Relaxed point defects in AgSrTeF (P4/nmm)

Each is one defect in a periodic cell, named by the atoms that it adds and removes. Nearby atoms may have rearranged, and its site needn't be the most stable one. Unless it was free, the lattice is the bulk crystal's, which may come from another functional.

One Ag vacancy (Ag15F16Sr16Te16), relaxed in r2SCAN:
63
Lattice="-8.6656 -8.6656 0 8.6656 -8.6656 0 0 25.9967 9.6968" pbc="T T T"
Ag -1.047 -16.248 0
Ag -3.245 -14.077 0
Ag 1.128 -14.126 0
Ag 3.25 -11.951 0
Ag -5.416 -11.879 0
Ag -1.083 -11.915 0
Ag 1.079 -9.753 0
Ag 5.42 -9.753 0
Ag -7.538 -9.704 0
Ag -3.294 -9.704 0
Ag -1.119 -7.582 0
Ag 3.25 -7.582 0
Ag -3.294 -5.461 0
Ag 1.079 -5.412 0
Ag -1.083 -3.25 0
Te -1.077 -9.756 1.914
Te -5.416 -5.437 1.894
Te -1.077 -5.409 1.914
Te 3.25 -5.416 1.904
Te -5.416 -1.083 1.904
Te -1.089 -1.09 1.914
Te 3.25 -1.063 1.894
Te -1.089 3.257 1.914
Sr 1.101 1.083 3.505
Sr 5.398 1.083 3.505
Sr -3.269 -3.263 3.555
Sr 1.102 -3.236 3.555
Sr -7.58 1.083 3.561
Sr -3.252 1.083 3.561
Sr -3.269 5.429 3.555
Sr 1.102 5.403 3.555
F 1.082 -1.071 4.848
F -1.068 1.083 4.817
F 3.25 1.083 4.847
F 1.082 3.237 4.848
F 5.417 3.237 4.848
F -7.57 3.251 4.849
F -3.262 3.251 4.849
F -1.083 5.416 4.848
F 7.582 5.416 4.848
F -3.248 7.595 4.848
F 1.096 7.581 4.849
F 5.403 7.581 4.849
F -1.099 9.749 4.817
F -5.416 5.4 4.88
F 3.25 5.432 4.88
F 3.25 9.749 4.85
Sr -1.096 3.231 6.142
Sr 3.25 3.247 6.136
Sr -5.416 7.585 6.136
Sr -1.07 7.601 6.142
Sr 7.569 7.601 6.142
Sr -1.07 11.896 6.142
Sr 3.25 7.6 6.192
Sr 3.25 11.897 6.192
Te 1.076 5.41 7.783
Te -3.249 9.749 7.793
Te 1.104 9.749 7.803
Te 5.395 9.749 7.803
Te -3.242 14.076 7.783
Te 1.076 14.087 7.783
Te 5.423 14.087 7.783
Te 1.083 18.414 7.793
